Relaxed structures: P42/mnm TaO2(100) on P21/c MoO2(100)

2 cells of TaO2(100) on 1 of MoO2(100), with [010] along [010]; the film is strained by −1.2% and −1.7% in the plane and +1.9% along its normal. The learned potential PET-MAD placed the film on the substrate, for up to three pairs of terminations. DFT then relaxed up to 6 Å on each side of the interface, with the rest of the substrate held and the rest of the film rigid, and the same atoms of each slab alone.

The interface (12 Mo, 44 O and 10 Ta atoms), relaxed in r2SCAN+rVV10:
66
Lattice="4.8651 0 0 0 5.6361 0 0 0 40.32" pbc="T T F"
O 1.11 2.232 7.02
O 1.326 5.053 7.021
Mo 0.163 0.651 7.766
Mo 2.275 3.469 7.765
O 3.524 1.947 8.231
O 3.774 4.765 8.229
O 1.075 1.069 9.381
O 1.359 3.888 9.377
Mo 2.508 2.322 9.94
Mo 4.791 5.139 9.937
O 3.407 0.657 10.697
O 3.895 3.472 10.695
O 1.475 2.28 11.727
O 0.959 5.097 11.728
Mo 2.395 0.596 12.521
Mo 0.038 3.414 12.521
O 3.8 1.85 13.086
O 3.498 4.668 13.086
O 1.367 1.037 14.158
O 1.066 3.855 14.158
Mo 4.827 2.291 14.723
Mo 2.471 5.109 14.723
O 3.889 0.617 15.512
O 3.415 3.446 15.507
O 0.988 2.223 16.523
O 1.425 5.052 16.528
Mo 0.03 0.584 17.313
Mo 2.384 3.427 17.282
O 3.575 1.913 17.889
O 3.72 4.732 17.956
O 1.18 0.938 18.9
O 1.231 3.771 18.897
Mo 2.423 2.277 19.408
Mo 4.863 5.109 19.525
O 3.564 0.818 20.482
O 3.618 3.686 20.459
O 1.395 2.299 21.224
O 1.281 5.103 21.278
Ta 2.455 0.868 22.139
Ta 2.528 3.725 22.068
O 3.599 2.279 23.088
O 3.608 5.124 23.076
O 1.25 3.686 23.637
O 1.149 0.884 23.668
Ta 0.043 2.369 24.619
Ta 0.059 5.025 24.629
O 3.777 0.871 25.61
O 3.695 3.714 25.61
O 1.295 2.27 26.156
O 1.298 5.114 26.152
Ta 2.472 0.871 27.122
Ta 2.472 3.689 27.122
O 3.595 2.28 28.157
O 3.595 5.098 28.157
O 1.2 0.878 28.669
O 1.2 3.696 28.669
Ta 0.022 2.285 29.629
Ta 0.022 5.103 29.629
O 3.688 0.876 30.634
O 3.688 3.694 30.634
O 1.106 2.28 31.358
O 1.106 5.098 31.358
Ta 2.408 0.87 32.037
Ta 2.408 3.688 32.037
O 2.844 2.28 33.295
O 2.844 5.098 33.295

The strained slab of P42/mnm TaO2(100) alone (20 O and 10 Ta atoms), relaxed in r2SCAN+rVV10:
30
Lattice="4.8651 0 0 0 5.6361 0 0 0 25.6" pbc="T T F"
O 2.413 2.234 6.548
O 1.803 5.044 6.926
Ta 2.478 0.91 7.947
Ta 2.599 3.599 7.9
O 3.782 5.125 8.594
O 3.844 2.171 8.715
O 1.298 3.661 9.302
O 1.217 0.867 9.372
Ta 0.074 4.989 10.333
Ta 0.083 2.366 10.376
O 3.781 0.856 11.275
O 3.692 3.703 11.305
O 1.318 5.125 11.843
O 1.332 2.217 11.87
Ta 2.498 0.848 12.839
Ta 2.498 3.666 12.839
O 3.621 2.257 13.874
O 3.621 5.075 13.874
O 1.226 0.855 14.386
O 1.226 3.673 14.386
Ta 0.048 2.261 15.346
Ta 0.048 5.08 15.346
O 3.714 0.852 16.351
O 3.714 3.67 16.351
O 1.132 2.257 17.075
O 1.132 5.075 17.075
Ta 2.434 0.847 17.754
Ta 2.434 3.665 17.754
O 2.87 2.256 19.012
O 2.87 5.074 19.012
